Relaxed structures: amorphous SiO2/HfO2 with an oxide layer of 50% Ag and 50% Nd

Each slab has the added oxide between SiO2 below and HfO2 above. Learned potentials melted, quenched and relaxed it. DFT then relaxed only its middle, for up to 12 steps.

A slab (Ag4Hf24Nd4O104Si24), relaxed in r2SCAN:
160
Lattice="10.5 0 0 0 10.5 0 0 0 29" pbc="T T F"
O 1.223 1.496 5.333
O 0.797 4.043 5.326
O 8.543 4.627 5.302
O 10.306 6.548 5.324
O 3.434 2.932 5.618
O 5.775 4.204 5.563
O 0.224 9.252 5.662
Si 10.056 5 5.807
Si 1.808 2.898 5.942
Si 1.114 0.074 6.115
Si 7.151 4.893 6.126
O 6.842 6.506 6.158
O 2.092 7.518 6.154
Si 0.482 7.724 6.206
O 2.669 10.062 6.168
Si 4.738 3.371 6.52
O 4.549 8.046 6.464
Si 3.081 8.616 6.802
Si 5.918 7.465 7.095
O 5.706 2.26 7.291
O 10.038 4.964 7.438
O 0.391 0.531 7.483
O 1.788 3.089 7.58
O 7.397 4.171 7.573
O 6.677 8.809 7.577
O 8.363 1.619 7.668
O 4.088 4.281 7.717
O 0.072 7.45 7.782
Si 7.131 2.637 8.057
Si 9.507 0.617 8.29
O 1.87 5.605 8.442
O 5.611 6.534 8.388
O 2.691 8.867 8.367
O 8.942 9.605 8.395
Si 2.647 4.184 8.452
Si 0.286 5.98 8.462
Si 7.537 9.067 8.923
O 6.827 2.463 9.649
O 9.912 5.699 9.749
O 9.864 1.226 9.822
Si 4.938 6.972 9.812
O 5.007 8.648 9.834
Si 3.339 8.712 9.814
O 2.768 3.576 9.923
O 7.894 7.777 9.865
O 7.011 10.332 9.856
O 3.302 7.086 10.132
Ag 2.71 1.511 10.208
Si 6.83 1.202 10.672
O 2.633 9.793 10.747
O 5.5 6.133 11.058
Si 10.007 5.092 11.223
Si 9.63 1.828 11.327
Si 8.683 7.601 11.313
O 9.798 3.481 11.383
O 10.065 8.396 11.505
O 5.478 1.166 11.614
O 8.048 1.532 11.727
O 0.963 5.629 11.655
O 8.852 6.034 11.916
O 7.618 8.235 12.336
O 0.001 1.087 12.514
Nd 1.261 9.48 12.495
Si 4.94 6.12 12.589
O 3.336 5.946 12.81
Si 5.05 0.477 13.024
Si 1.745 5.79 13.031
O 3.584 10.322 13.238
O 5.202 7.615 13.252
O 5.76 5.026 13.382
Si 6.606 8.436 13.541
O 6.248 10.008 13.497
O 1.386 4.344 13.702
O 1.197 7.09 13.888
O 4.951 1.561 14.269
Nd 6.531 3.26 14.458
O 7.307 7.938 14.886
O 1.579 10.071 14.935
O 2.145 2.177 15.047
Nd 10.296 1.217 15.063
Si 1.702 3.729 15.142
Nd 9.466 7.238 15.219
Ag 3.203 7.55 15.222
Hf 3.354 0.5 15.255
O 8.392 5.286 15.502
Ag 5.757 6.321 15.503
O 8.412 2.489 15.62
O 9.349 9.647 15.866
O 2.52 4.795 15.988
O 4.479 9.367 15.958
O 0.337 3.618 16.059
O 5.348 3.926 16.169
Hf 8.897 3.981 16.834
Ag 1.472 9.196 16.908
O 3.758 0.876 17.341
O 0.027 6.279 17.335
O 6.855 0.828 17.542
O 10.26 1.114 17.461
O 6.658 6.146 17.609
Hf 5.335 9.902 17.686
Hf 8.704 10.203 17.657
Hf 1.505 4.805 17.77
Hf 5.364 4.653 17.947
O 3.494 5.628 17.984
O 7.129 8.867 17.974
O 7.355 3.598 18.203
O 10.155 3.842 18.546
O 2.036 3.026 18.567
O 1.816 8.209 18.724
O 9.649 8.931 18.789
O 4.841 8.393 18.893
Hf 3.42 1.714 19.146
Hf 0.138 2.008 19.17
Hf 6.796 1.983 19.19
O 4.977 3.072 19.169
Hf 10.439 7.215 19.177
Hf 6.84 7.26 19.173
Hf 3.366 7.117 19.277
O 5.193 0.557 19.626
O 8.677 1.06 19.578
O 1.696 0.759 19.737
O 1.568 5.845 19.687
O 8.626 6.349 19.677
O 5.263 5.983 19.779
O 3.418 1.929 21.339
O 6.923 1.929 21.34
O 10.412 1.932 21.345
O 3.428 7.184 21.345
O 6.922 7.182 21.348
O 10.421 7.184 21.353
O 3.422 4.655 21.53
O 6.921 4.654 21.539
O 10.419 4.658 21.542
O 3.418 9.903 21.538
O 6.921 9.901 21.541
O 10.417 9.904 21.545
Hf 1.668 0.521 21.828
Hf 5.17 0.517 21.822
Hf 8.668 0.521 21.829
Hf 1.672 5.774 21.829
Hf 5.172 5.773 21.827
Hf 8.669 5.774 21.835
Hf 3.42 3.186 22.921
Hf 6.919 3.181 22.926
Hf 10.418 3.186 22.929
Hf 3.421 8.435 22.932
Hf 6.919 8.434 22.935
Hf 10.419 8.437 22.939
O 1.667 1.894 23.296
O 5.17 1.89 23.291
O 8.665 1.891 23.302
O 1.678 7.142 23.303
O 5.171 7.139 23.305
O 8.669 7.141 23.311
O 1.673 4.334 23.351
O 5.167 4.332 23.352
O 8.667 4.333 23.359
O 1.669 9.585 23.359
O 5.169 9.583 23.355
O 8.667 9.585 23.363

A slab (Ag4Hf24Nd4O104Si24), relaxed in r2SCAN:
160
Lattice="10.5 0 0 0 10.5 0 0 0 29" pbc="T T F"
O 4.267 8.167 5.34
O 5.078 5.465 5.393
O 4.216 2.88 5.468
O 3.462 0.288 5.583
O 9.48 2.924 5.78
O 6.843 3.628 5.832
O 1.594 2.156 5.862
Si 5.203 6.975 6.019
O 1.657 8.867 5.979
Si 3.172 1.799 6.139
Si 5.261 3.991 6.093
O 6.788 7.422 6.121
Si 3.259 9.254 6.09
O 10.28 0.239 6.215
O 8.656 5.58 6.303
Si 0.085 1.847 6.411
Si 8.335 3.964 6.407
O 9.494 8.159 6.351
Si 0.212 9.227 6.702
Si 8.275 7.118 6.783
O 4.516 6.729 7.459
O 4.916 3.97 7.705
O 3.715 9.208 7.66
O 3.427 1.845 7.75
O 0.013 2.103 8.013
O 8.313 3.641 7.987
O 0.502 9.185 8.321
O 8.092 7.309 8.403
Si 3.869 7.798 8.458
Si 4.4 2.756 8.679
Si 9.313 2.744 8.881
O 2.362 7.375 8.886
O 5.733 1.923 9.074
O 8.329 1.513 9.342
Si 0.989 8.087 9.397
O 10.352 6.967 9.584
O 4.931 8.273 9.555
Si 8.753 6.985 9.852
O 3.551 3.251 9.96
Si 6.981 1.991 10.115
O 9.818 3.447 10.253
O 7.196 3.506 10.663
O 8.459 5.629 10.655
O 1.138 8.856 10.797
O 8.113 8.051 10.89
Si 4.829 8.566 11.119
Si 8.627 4.131 11.183
O 7.093 1.219 11.55
Si 3.533 3.454 11.583
O 3.526 9.421 11.573
O 6.029 9.455 11.65
O 4.811 7.077 11.691
O 3.241 5.02 11.894
Ag 0.217 1.049 12.042
Si 2.07 8.877 12.124
O 4.851 2.888 12.224
O 2.291 2.678 12.344
Si 8.189 8.024 12.518
Si 6.905 10.459 12.531
Si 3.693 6.373 12.617
O 8.79 3.796 12.741
O 2.402 7.366 12.657
O 9.655 7.406 12.809
O 8.274 9.632 12.91
O 1.456 9.927 13.146
O 6.901 7.523 13.44
Nd 6.539 2.997 13.65
O 6.39 0.485 13.943
Ag 4.166 10.407 13.886
O 0.457 2.391 14.038
Si 2.055 2.723 13.973
O 4.496 6.223 14.013
Si 10.137 7.08 14.337
O 6.881 5.085 14.43
O 10.482 5.506 14.475
Si 6.076 6.449 14.488
Hf 9.699 3.691 14.804
O 2.6 4.004 14.816
O 2.77 1.577 14.892
O 0.965 7.769 14.923
O 8.849 7.419 15.224
O 8.168 2.543 15.318
Nd 1.371 10.009 15.533
Nd 7.643 9.351 15.662
O 5.429 2.845 15.825
O 3.685 9.601 15.895
O 5.897 7.057 15.994
O 9.652 10.136 16.021
Hf 3.597 2.912 16.356
O 0.3 3.83 16.513
Nd 1.443 6.116 16.561
Ag 8.441 5.942 16.698
O 6.204 0.328 17.097
Hf 7.055 2.232 17.086
O 3.476 4.748 17.423
O 8.402 3.975 17.546
O 3.471 1.317 17.632
O 0.787 8.437 17.601
Hf 4.466 9.891 17.622
O 0.77 1.018 17.738
O 3.285 7.84 17.7
O 8.408 8.434 17.66
O 8.659 1.239 17.897
Hf 4.867 6.63 17.899
Hf 10.078 2.721 18.096
Hf 9.878 9.898 18.154
O 5.724 8.414 18.491
O 6.319 3.028 18.747
O 6.522 6.014 18.763
O 1.374 6.121 18.888
O 1.245 3.067 19.166
Hf 2.216 1.148 19.32
Hf 7.598 7.87 19.348
Hf 1.973 8.158 19.254
Hf 7.629 4.427 19.405
Hf 2.639 4.552 19.424
O 3.499 9.876 19.519
Ag 6.597 0.698 19.566
O 0.952 9.902 19.656
O 3.884 6.207 19.768
O 8.772 6.267 19.83
O 8.719 9.589 19.84
O 3.593 2.774 19.886
O 9.095 3.059 19.856
O 2.428 1.044 21.468
O 7.678 1.041 21.469
O 2.428 4.542 21.47
O 7.676 4.543 21.47
O 2.428 8.043 21.467
O 7.678 8.039 21.468
O 4.956 1.043 21.669
O 10.208 1.04 21.668
O 4.956 4.546 21.668
O 10.206 4.537 21.669
O 4.957 8.044 21.666
O 10.207 8.041 21.666
Hf 3.845 2.794 21.953
Hf 9.095 2.789 21.954
Hf 3.845 6.295 21.953
Hf 9.095 6.29 21.953
Hf 3.845 9.792 21.953
Hf 9.096 9.791 21.953
Hf 1.184 1.039 23.056
Hf 6.431 1.042 23.055
Hf 1.182 4.538 23.056
Hf 6.43 4.543 23.056
Hf 1.181 8.039 23.054
Hf 6.433 8.041 23.055
O 2.479 2.79 23.426
O 7.726 2.791 23.425
O 2.479 6.293 23.427
O 7.73 6.294 23.427
O 2.479 9.791 23.426
O 7.728 9.794 23.425
O 0.038 2.788 23.481
O 5.285 2.795 23.481
O 0.039 6.289 23.478
O 5.288 6.295 23.48
O 0.038 9.789 23.48
O 5.287 9.792 23.48

A slab (Ag4Hf24Nd4O104Si24), relaxed in r2SCAN:
160
Lattice="10.5 0 0 0 10.5 0 0 0 29" pbc="T T F"
O 6.141 0.869 5.247
O 5.346 5.989 5.425
O 4.824 8.987 5.367
O 8.602 1.873 5.533
O 6.362 3.542 5.473
O 3.577 0.885 5.867
Si 7.016 2.098 5.873
Si 4.957 0.007 5.975
O 0.947 1.643 6.007
O 10.083 3.88 5.996
Si 5.143 7.518 6.035
O 1.465 5.712 6.101
O 9.335 6.486 6.057
Si 9.977 2.309 6.342
Si 5.979 4.816 6.403
O 6.708 7.78 6.515
Si 10.425 5.354 6.553
Si 2.174 0.802 6.687
O 1.809 9.721 6.659
Si 7.979 6.825 6.933
O 3.753 7.246 6.898
O 7.331 5.355 7.122
Si 2.366 6.455 7.252
O 6.782 2.084 7.486
O 5.356 10.391 7.572
O 5.014 4.557 7.683
O 1.222 7.476 7.797
O 9.706 1.882 7.889
Si 1.21 9.049 8.007
O 10.347 5.186 8.168
Si 6.513 0.741 8.343
O 2.41 1.189 8.284
O 8.545 7.534 8.253
O 10.334 9.829 8.282
O 2.702 5.34 8.379
O 7.905 10.429 8.362
Si 9.359 0.531 8.723
Si 4.13 4.897 9
O 2.024 9.466 9.373
O 4.701 6.396 9.492
Si 9.952 4.753 9.669
Si 2.318 0.532 9.782
O 6.135 1.193 9.803
Si 8.394 7.349 9.857
O 9.287 3.255 9.959
O 9.363 0.598 10.341
O 8.963 5.877 10.273
O 1.275 1.675 10.392
O 4.246 4.014 10.358
O 6.89 7.522 10.41
O 0.75 4.332 10.617
O 9.359 8.415 10.566
Si 5.361 7.117 10.778
O 3.45 0.368 10.942
Si 0.151 2.781 10.861
O 4.572 8.439 11.321
Si 9.662 9.786 11.35
Nd 7.255 1.665 11.659
Si 4.625 4.465 11.926
O 5.344 5.941 11.918
O 0.646 9.808 11.904
Si 4.43 9.965 11.94
O 5.776 0.17 12.322
O 10.075 2.335 12.28
O 8.507 10.083 12.436
O 5.611 3.421 12.679
O 3.206 4.663 12.713
Ag 1.51 8.057 12.741
Ag 1.596 1.128 12.884
O 3.639 9.86 13.43
Ag 9.22 3.801 13.626
Si 2.308 4.906 14.033
O 7.716 1.67 14.052
O 1.099 3.83 14.139
O 1.789 6.452 14.21
Hf 8.828 0.051 14.365
O 9.92 8.658 14.623
O 2.958 1.604 14.698
Si 3.825 0.191 14.851
Nd 6.099 2.963 15.011
O 5.341 0.571 15.339
O 10.338 1.006 15.276
O 3.18 4.524 15.363
Ag 7.973 7.65 15.425
Hf 1.216 2.335 15.518
O 8.121 4.174 15.476
Hf 0.586 7.423 15.679
O 7.837 10.025 15.988
O 9.863 5.973 16.124
O 3.094 9.913 16.075
Si 9.251 4.541 16.572
O 5.495 4.602 16.721
O 0.05 3.549 16.822
Hf 3.498 5.429 17.098
O 1.864 6.586 17.235
O 0.504 8.721 17.196
Hf 6.382 0.253 17.264
O 1.535 1.476 17.405
O 7.595 1.872 17.407
O 4.674 1.647 17.61
O 7.833 7.12 17.581
Nd 9.722 0.173 17.657
O 4.798 6.839 17.686
Hf 3.146 0.242 17.923
O 8.459 4.489 18.037
Hf 6.56 5.677 18.037
O 4.952 9.641 18.222
O 3.223 4.093 18.515
O 7.657 9.809 18.543
Nd 1.139 3.122 19.037
Hf 1.054 7.831 19.017
O 2.621 9.222 19.102
Hf 4.664 2.804 19.249
Hf 7.873 2.786 19.169
Hf 4.396 8.015 19.273
Hf 8.336 8.102 19.274
O 6.248 4.143 19.37
O 10.04 9.226 19.418
O 9.691 1.851 19.479
O 2.953 1.609 19.666
O 6.313 1.569 19.722
O 9.926 6.693 19.661
O 2.833 6.773 19.726
O 6.341 7.02 19.714
O 1.091 2.749 21.35
O 8.093 2.749 21.347
O 4.585 2.752 21.348
O 1.09 7.998 21.345
O 4.585 8.001 21.345
O 8.093 7.999 21.342
O 1.094 0.222 21.539
O 4.593 0.226 21.539
O 8.094 0.224 21.541
O 1.096 5.471 21.541
O 4.593 5.475 21.54
O 8.095 5.473 21.534
Hf 2.843 1.343 21.832
Hf 6.344 1.341 21.831
Hf 9.845 1.34 21.832
Hf 2.843 6.592 21.831
Hf 6.345 6.591 21.826
Hf 9.846 6.59 21.828
Hf 1.094 4.005 22.934
Hf 4.593 4.008 22.931
Hf 8.095 4.007 22.927
Hf 1.093 9.254 22.93
Hf 4.592 9.257 22.929
Hf 8.094 9.253 22.928
O 2.842 2.716 23.304
O 6.343 2.716 23.299
O 9.844 2.713 23.302
O 2.841 7.965 23.3
O 6.343 7.965 23.294
O 9.843 7.962 23.297
O 2.846 5.158 23.361
O 6.346 5.157 23.355
O 9.843 5.156 23.357
O 2.844 10.407 23.358
O 6.343 10.405 23.357
O 9.844 10.403 23.359

A slab (Ag4Hf24Nd4O104Si24), relaxed in r2SCAN:
160
Lattice="10.5 0 0 0 10.5 0 0 0 29" pbc="T T F"
O 1.266 4.502 5.311
O 0.423 7.21 5.42
O 9.204 5.132 5.488
O 2.024 1.841 5.637
O 6.231 4.824 5.676
O 7.524 7.031 5.745
O 1.295 9.807 5.705
O 6.347 9.361 5.826
Si 0.225 5.643 5.876
O 9.134 9.117 5.86
O 3.734 3.728 6.02
Si 2.143 3.384 6.141
Si 7.704 5.474 6.083
Si 0.193 8.676 6.145
O 3.873 10.435 6.229
Si 7.675 8.526 6.307
Si 2.305 0.413 6.37
Si 4.957 4.532 6.705
Si 5.14 9.681 6.902
O 4.251 5.845 7.343
O 0.579 5.734 7.47
O 7.866 5.01 7.631
O 4.654 8.32 7.641
O 1.551 3.405 7.682
O 0.396 8.59 7.737
O 5.615 3.677 7.922
O 7.579 8.41 7.932
O 2.048 0.667 7.954
O 5.914 10.472 8.103
O 7.849 2.363 8.371
Si 4.088 7.032 8.431
Si 7.139 3.821 8.451
Si 1.022 4.642 8.594
O 2.556 7.418 8.781
Si 7.001 9.549 8.927
O 10.305 1.34 9.12
Si 1.189 8.236 9.085
Si 1.27 0.678 9.379
O 8.153 0.013 9.48
Si 8.736 1.513 9.502
O 10.202 4.6 9.537
O 2.271 4.848 9.572
O 4.974 6.778 9.719
O 1.295 9.628 9.888
O 7.123 4.401 9.976
O 0.312 7.227 9.98
O 6.386 8.823 10.283
O 1.988 1.482 10.582
Si 10.306 5.85 10.602
O 8.656 2.148 10.992
Si 5.606 7.575 10.985
Si 2.322 4.889 11.19
O 8.879 6.172 11.211
Si 7.533 5.264 11.264
O 3.312 6.062 11.485
O 0.827 5.286 11.72
O 6.495 6.401 11.68
O 2.894 3.536 11.827
Si 2.274 2.046 12.076
O 4.649 7.938 12.262
Si 8.017 2.601 12.433
O 7.87 4.247 12.47
O 6.596 1.948 12.673
O 0.928 2.268 12.927
Si 3.689 6.727 12.908
O 3.35 1.245 12.954
Ag 5.223 3.59 13.208
O 9.084 2.36 13.669
O 2.347 7.076 13.687
O 4.328 5.489 13.786
Si 0.088 2.937 14.164
O 0.409 4.489 14.313
O 10.247 8.631 14.422
Si 3.221 0.714 14.538
Nd 9.655 6.541 14.452
O 4.056 9.844 14.747
O 1.681 0.275 14.758
Ag 6.065 1.341 14.764
Ag 5.977 6.291 14.916
Nd 9.656 0.154 15.077
Nd 2.086 8.594 15.374
O 3.828 1.891 15.516
O 0.254 2.245 15.611
Nd 2.471 5.136 15.571
O 7.812 6.819 15.732
Ag 5.898 9.15 15.761
O 7.698 0.71 16.104
O 0.73 6.644 16.069
O 3.867 6.987 16.054
O 10.142 0.015 17.34
O 2.301 3.204 17.352
O 5.817 2.962 17.476
O 5.514 0.426 17.644
O 2.355 0.587 17.677
Hf 0.65 1.865 17.69
Hf 3.988 1.857 17.671
O 9.335 5.47 17.717
O 5.747 5.648 17.667
Hf 7.596 6.694 17.731
O 2.181 8.278 17.701
Hf 7.333 1.676 17.804
O 9.184 2.56 17.809
O 2.375 5.755 17.842
Hf 4.12 7.009 18.031
Hf 0.482 6.964 18.118
O 9.069 8.053 18.128
O 6.145 8.168 18.058
Hf 9.549 9.749 19.128
Hf 9.233 4.144 19.22
Hf 2.315 4.319 19.223
Hf 5.781 4.301 19.182
Hf 2.283 9.701 19.187
Hf 5.614 9.737 19.231
O 0.603 3.2 19.283
O 4.02 3.179 19.279
O 7.602 0.197 19.383
O 3.997 8.522 19.405
O 7.434 3.119 19.47
O 0.588 8.501 19.545
O 0.576 0.581 19.641
O 7.54 5.707 19.622
O 4.016 0.538 19.677
O 0.563 5.7 19.689
O 4.102 5.71 19.692
O 2.31 4.586 21.317
O 5.813 4.577 21.32
O 9.309 4.581 21.317
O 2.305 9.832 21.316
O 5.811 9.828 21.322
O 9.301 9.831 21.32
O 2.31 1.856 21.518
O 5.81 1.853 21.525
O 9.308 1.856 21.52
O 2.308 7.108 21.502
O 5.807 7.102 21.51
O 9.305 7.106 21.506
Hf 0.557 0.742 21.806
Hf 4.058 0.742 21.812
Hf 7.559 0.739 21.813
Hf 0.556 5.991 21.795
Hf 4.056 5.989 21.8
Hf 7.557 5.987 21.8
Hf 2.31 3.328 22.902
Hf 5.811 3.324 22.907
Hf 9.312 3.327 22.904
Hf 2.306 8.572 22.896
Hf 5.808 8.569 22.9
Hf 9.306 8.57 22.899
O 0.561 2.176 23.333
O 4.059 2.175 23.339
O 7.561 2.174 23.341
O 0.559 4.616 23.268
O 4.057 4.615 23.272
O 7.562 4.614 23.275
O 0.558 7.42 23.322
O 4.054 7.42 23.326
O 7.556 7.418 23.327
O 0.553 9.861 23.271
O 4.053 9.86 23.274
O 7.555 9.858 23.28

A slab (Ag4Hf24Nd4O104Si24), relaxed in r2SCAN:
160
Lattice="10.5 0 0 0 10.5 0 0 0 29" pbc="T T F"
O 4.432 2.27 5.192
O 1.666 3.479 5.309
O 6.175 0.134 5.477
O 9.395 3.806 5.536
O 7.003 2.709 5.61
Si 5.783 1.675 5.919
Si 3.135 2.977 5.925
O 8.606 9.774 5.861
O 6.801 7.912 6.134
O 7.207 5.324 6.152
O 0.163 8.031 6.184
Si 0.353 3.848 6.26
Si 7.929 3.869 6.263
Si 7.053 9.508 6.303
O 0.58 0.2 6.417
O 3.737 4.37 6.49
O 2.503 6.864 6.637
Si 10.016 9.482 6.6
O 2.725 1.775 6.93
O 0.433 5.36 6.877
Si 6.63 6.561 7.039
Si 0.928 6.899 7.09
Si 3.577 5.791 7.236
O 5.041 6.431 7.327
Si 1.262 1.297 7.42
O 0.365 2.667 7.407
O 5.627 1.62 7.553
O 8.175 3.65 7.849
O 6.676 9.743 7.876
O 9.646 9.429 8.168
O 7.392 6.573 8.483
Si 6.426 0.661 8.611
O 0.65 7.372 8.645
O 2.892 5.455 8.667
O 1.536 0.612 8.849
O 7.923 1.244 8.874
Si 8.229 2.838 9.261
Si 0.161 10.178 9.351
O 5.511 0.399 9.913
O 9.524 3.373 10.001
Si 7.505 6.934 10.036
Si 0.052 7.565 10.141
Si 3.407 5.351 10.224
O 6.937 3.118 10.288
O 4.95 4.765 10.326
O 8.905 7.682 10.253
O 9.954 0.679 10.397
O 0.674 9.043 10.373
O 6.138 7.671 10.487
Ag 3.288 1.938 10.676
O 3.574 6.887 10.788
O 7.511 5.558 10.924
O 2.44 4.327 11.033
Si 6.357 4.404 11.051
O 0.53 6.522 11.205
Si 4.837 7.653 11.455
Si 5.635 10.475 11.488
Nd 0.077 4.432 11.593
O 1.802 0.649 11.772
O 4.551 9.233 11.757
Si 0.208 0.679 11.858
O 7.08 9.867 11.885
O 5.275 1.326 12.295
O 10.354 2.192 12.441
O 6.095 4.295 12.692
O 5.164 6.878 12.866
O 9.964 10.182 12.878
Ag 2.943 3.325 13.077
Ag 2.67 10.187 13.404
Hf 8.105 10.004 13.545
O 8.094 1.61 13.696
Si 5.507 5.497 13.737
Si 9.465 2.458 13.782
O 9.276 4.052 13.818
Hf 5.916 1.909 14.204
O 4.241 4.816 14.421
O 6.276 0.018 14.559
O 3.992 2.029 14.732
O 6.519 6.076 14.845
O 8.186 8.492 14.788
O 10.428 1.932 14.994
O 1.559 4.127 15.012
O 3.474 9.614 15.268
Nd 5.62 8.382 15.449
O 0.323 8.566 15.598
O 6.721 3.083 15.662
Si 0.713 3.057 15.87
Nd 8.244 4.852 15.883
O 2.907 6.689 15.882
Hf 3.213 0.93 16.235
Hf 3.149 4.822 16.226
Hf 2.088 8.43 16.422
Hf 9.143 8.453 16.643
O 1.865 2.428 16.858
O 10.169 3.64 16.948
O 7.125 9.097 16.988
O 8.773 6.649 17.325
O 1.92 10.332 17.302
O 4.701 1.27 17.409
O 4.671 4.136 17.359
O 4.395 8.191 17.36
O 7.459 1.206 17.635
Hf 6.314 2.875 17.762
O 2.018 4.939 18.078
O 1.073 7.928 18.09
O 7.526 4.441 18.153
Si 7.425 10.201 18.173
O 9.041 9.709 18.323
Hf 0.797 3.226 18.759
Hf 4.741 8.236 19.226
O 6.138 9.927 19.198
Hf 8.309 5.979 19.287
Hf 1.184 6.344 19.288
Nd 0.843 10.118 19.342
Hf 4.426 0.94 19.407
O 10.206 4.771 19.391
Ag 4.554 4.936 19.422
O 3.403 9.732 19.53
O 10.326 1.804 19.606
O 2.787 2.098 19.697
O 5.987 2.276 19.678
O 6.53 7.08 19.692
O 3.038 7.098 19.83
O 9.859 7.247 19.852
O 1.189 0.675 21.439
O 4.69 0.679 21.439
O 8.197 0.675 21.439
O 1.188 5.925 21.44
O 4.687 5.928 21.438
O 8.197 5.926 21.439
O 1.188 3.203 21.635
O 4.685 3.206 21.632
O 8.186 3.204 21.637
O 1.185 8.453 21.638
O 4.685 8.455 21.635
O 8.182 8.452 21.637
Hf 2.936 2.092 21.922
Hf 6.435 2.094 21.923
Hf 9.937 2.09 21.922
Hf 2.934 7.343 21.924
Hf 6.433 7.342 21.925
Hf 9.934 7.34 21.925
Hf 1.188 4.677 23.024
Hf 4.686 4.678 23.022
Hf 8.189 4.677 23.023
Hf 1.186 9.928 23.024
Hf 4.686 9.928 23.024
Hf 8.186 9.927 23.024
O 2.936 0.722 23.395
O 6.438 0.722 23.393
O 9.938 0.72 23.397
O 2.938 3.531 23.448
O 6.434 3.532 23.448
O 9.938 3.531 23.446
O 2.936 5.973 23.397
O 6.437 5.971 23.394
O 9.938 5.971 23.399
O 2.936 8.782 23.449
O 9.933 8.78 23.449
O 6.432 8.781 23.451

A slab (Ag4Hf24Nd4O104Si24), relaxed in r2SCAN:
160
Lattice="10.5 0 0 0 10.5 0 0 0 29" pbc="T T F"
O 7.487 4.775 5.233
O 4.785 4.361 5.342
O 6.222 2.207 5.505
O 2.153 3.563 5.702
O 9.976 4.324 5.666
O 9.567 6.902 5.698
Si 6.265 3.812 5.791
O 1.538 8.068 5.918
O 0.274 1.742 5.992
Si 8.825 5.439 5.995
O 9.984 9.557 6.087
O 6.051 10.086 6.065
O 8.296 1.01 6.158
Si 0.625 3.317 6.236
Si 3.409 4.463 6.225
O 2.889 5.972 6.246
O 4.306 8.141 6.322
Si 10.488 8.053 6.436
Si 6.728 1.001 6.489
Si 9.77 0.587 6.579
Si 2.859 7.511 6.686
Si 5.507 8.925 7.068
O 6.395 3.799 7.411
O 8.242 5.737 7.482
O 6.797 7.999 7.506
O 0.604 3.731 7.79
O 3.838 4.085 7.759
O 6.477 1.127 8.116
O 0.049 7.833 8.087
O 9.853 0.628 8.186
Si 7.15 6.618 8.299
O 2.609 7.785 8.27
Si 5.287 4.387 8.421
O 4.895 9.647 8.386
O 5.663 5.964 8.487
Si 1.26 8.247 9.07
Si 5.772 0.243 9.273
O 1.391 9.885 9.3
Si 0.556 3.422 9.387
Si 0.234 0.506 9.487
O 1.135 1.877 9.747
O 7.728 6.723 9.815
O 9.516 3.34 9.852
O 5.478 3.727 9.876
O 7.075 10.141 10.078
O 4.75 0.915 10.265
O 1.37 4.497 10.261
O 0.84 7.644 10.473
O 9.73 0.175 10.683
Si 8.142 0.3 11.117
O 7.852 1.9 11.265
Si 8.84 3.19 11.337
Si 7.423 6.08 11.282
Ag 4.596 8.035 11.323
Nd 2.919 0.703 11.411
Si 5.168 4.226 11.406
O 5.806 5.775 11.384
O 3.554 4.074 11.507
O 8.194 4.67 11.587
Si 2.175 4.886 11.647
O 2.574 6.435 11.776
O 2.549 9.032 11.907
Si 1.564 7.745 11.957
O 9.975 2.788 12.428
O 7.865 7.175 12.387
O 8.073 9.925 12.45
O 5.793 3.485 12.648
O 1.302 4.506 12.939
O 0.527 7.576 13.129
Si 7.44 8.604 13.167
O 5.832 8.761 13.168
O 3.575 1.356 13.325
Si 0.37 3.385 13.684
Ag 4.948 6.96 13.92
O 1.349 2.273 14.319
Hf 5.453 3.603 14.631
O 4.191 5.19 14.583
O 8.14 8.461 14.599
Si 2.876 1.716 14.734
O 9.818 4.109 14.673
Nd 9.658 6.675 14.698
O 6.903 2.101 14.888
Ag 7.76 0.073 15.348
Ag 5.177 9.302 15.396
O 3.775 2.829 15.477
O 6.96 4.68 15.519
O 2.856 0.423 15.707
Hf 8.381 2.985 15.925
O 0.751 6.459 16.222
O 9.716 1.518 16.251
O 5.202 7.018 16.501
Nd 3.152 5.695 16.637
O 8.518 6.741 17.11
Hf 6.539 5.879 17.248
O 8.812 4.235 17.523
O 7.348 2.302 17.554
O 5.004 4.544 17.607
O 1.334 9.61 17.607
O 4.952 9.678 17.624
Hf 3.108 0.3 17.692
O 1.392 4.435 17.713
Hf 10.252 5.66 17.794
O 8.305 10.218 17.788
Hf 10.277 0.532 17.919
O 1.71 1.604 18.226
O 4.564 1.655 18.235
Hf 6.452 0.625 18.328
O 3.111 7.329 18.662
O 6.353 7.097 18.937
Nd 8.397 8.277 19.045
O 0.006 7.134 19.083
O 9.939 2.001 19.212
Hf 5.019 3.352 19.241
Hf 4.832 8.317 19.196
Hf 8.272 3.184 19.265
Hf 1.272 3.252 19.276
Hf 1.464 8.464 19.27
O 3.159 4.037 19.736
O 6.721 4.516 19.665
O 10.114 4.502 19.722
O 6.477 9.669 19.748
O 3.157 9.777 19.663
O 10.288 9.759 19.689
O 6.649 1.912 19.827
O 1.398 3.288 21.38
O 4.901 3.285 21.378
O 8.395 3.287 21.377
O 1.402 8.538 21.384
O 4.896 8.536 21.378
O 8.397 8.536 21.381
O 1.398 0.566 21.576
O 4.896 0.564 21.577
O 8.398 0.563 21.575
O 1.399 5.816 21.575
O 4.898 5.813 21.572
O 8.399 5.815 21.575
Hf 3.148 4.701 21.861
Hf 6.647 4.701 21.861
Hf 10.147 4.703 21.862
Hf 3.147 9.951 21.866
Hf 6.646 9.951 21.863
Hf 10.148 9.953 21.865
Hf 1.398 2.039 22.965
Hf 4.897 2.039 22.965
Hf 8.397 2.039 22.962
Hf 1.4 7.287 22.967
Hf 4.898 7.288 22.963
Hf 8.398 7.288 22.966
O 3.149 3.334 23.337
O 6.648 3.335 23.339
O 10.145 3.335 23.336
O 3.151 8.583 23.343
O 6.645 8.585 23.337
O 10.147 8.584 23.34
O 3.146 0.892 23.392
O 6.648 0.893 23.387
O 10.147 0.894 23.39
O 3.15 6.14 23.387
O 6.649 6.142 23.387
O 10.149 6.142 23.389
